Relaxed crystal structures

Sc6Ni2Cd (Immm), relaxed in r2SCAN:
{"group": "Immm", "cell": {"a": 8.715, "b": 8.972, "c": 9.36}, "sites": [["Sc", "8l", 0, 0.2914, 0.2334], ["Sc", "8m", 0.2008, 0, 0.1748], ["Sc", "8n", 0.2927, 0.3131, 0], ["Ni", "4g", 0, 0.1454, 0], ["Ni", "4i", 0, 0, 0.3717], ["Cd", "2b", 0, 0.5, 0.5], ["Cd", "2d", 0.5, 0, 0.5]]}

LiY6Ni2 (Immm), relaxed in r2SCAN:
{"group": "Immm", "cell": {"a": 9.387, "b": 9.786, "c": 10.072}, "sites": [["Li", "2a", 0, 0, 0], ["Li", "2c", 0.5, 0.5, 0], ["Y", "8l", 0, 0.1998, 0.2202], ["Y", "8m", 0.3087, 0, 0.3224], ["Y", "8n", 0.2969, 0.1796, 0], ["Ni", "4g", 0, 0.3562, 0], ["Ni", "4j", 0.5, 0, 0.1237]]}

LiY6Ni2 (Immm), relaxed in PBEsol:
{"group": "Immm", "cell": {"a": 9.202, "b": 9.528, "c": 9.994}, "sites": [["Li", "2a", 0, 0, 0], ["Li", "2c", 0.5, 0.5, 0], ["Y", "8l", 0, 0.1987, 0.2265], ["Y", "8m", 0.3085, 0, 0.3208], ["Y", "8n", 0.2922, 0.1813, 0], ["Ni", "4g", 0, 0.3515, 0], ["Ni", "4j", 0.5, 0, 0.1218]]}

Tb6Ni2Hg (Immm), relaxed in r2SCAN:
{"group": "Immm", "cell": {"a": 9.254, "b": 9.747, "c": 9.965}, "sites": [["Tb", "8l", 0, 0.3002, 0.2309], ["Tb", "8m", 0.1933, 0, 0.173], ["Tb", "8n", 0.2937, 0.3196, 0], ["Ni", "4g", 0, 0.1429, 0], ["Ni", "4i", 0, 0, 0.3748], ["Hg", "2b", 0, 0.5, 0.5], ["Hg", "2d", 0.5, 0, 0.5]]}

Dy6Ni2Ga (Immm), relaxed in r2SCAN:
{"group": "Immm", "cell": {"a": 9.201, "b": 9.587, "c": 9.855}, "sites": [["Dy", "8l", 0, 0.304, 0.234], ["Dy", "8m", 0.1929, 0, 0.1725], ["Dy", "8n", 0.2861, 0.3208, 0], ["Ni", "4g", 0, 0.1503, 0], ["Ni", "4i", 0, 0, 0.3775], ["Ga", "2b", 0, 0.5, 0.5], ["Ga", "2d", 0.5, 0, 0.5]]}
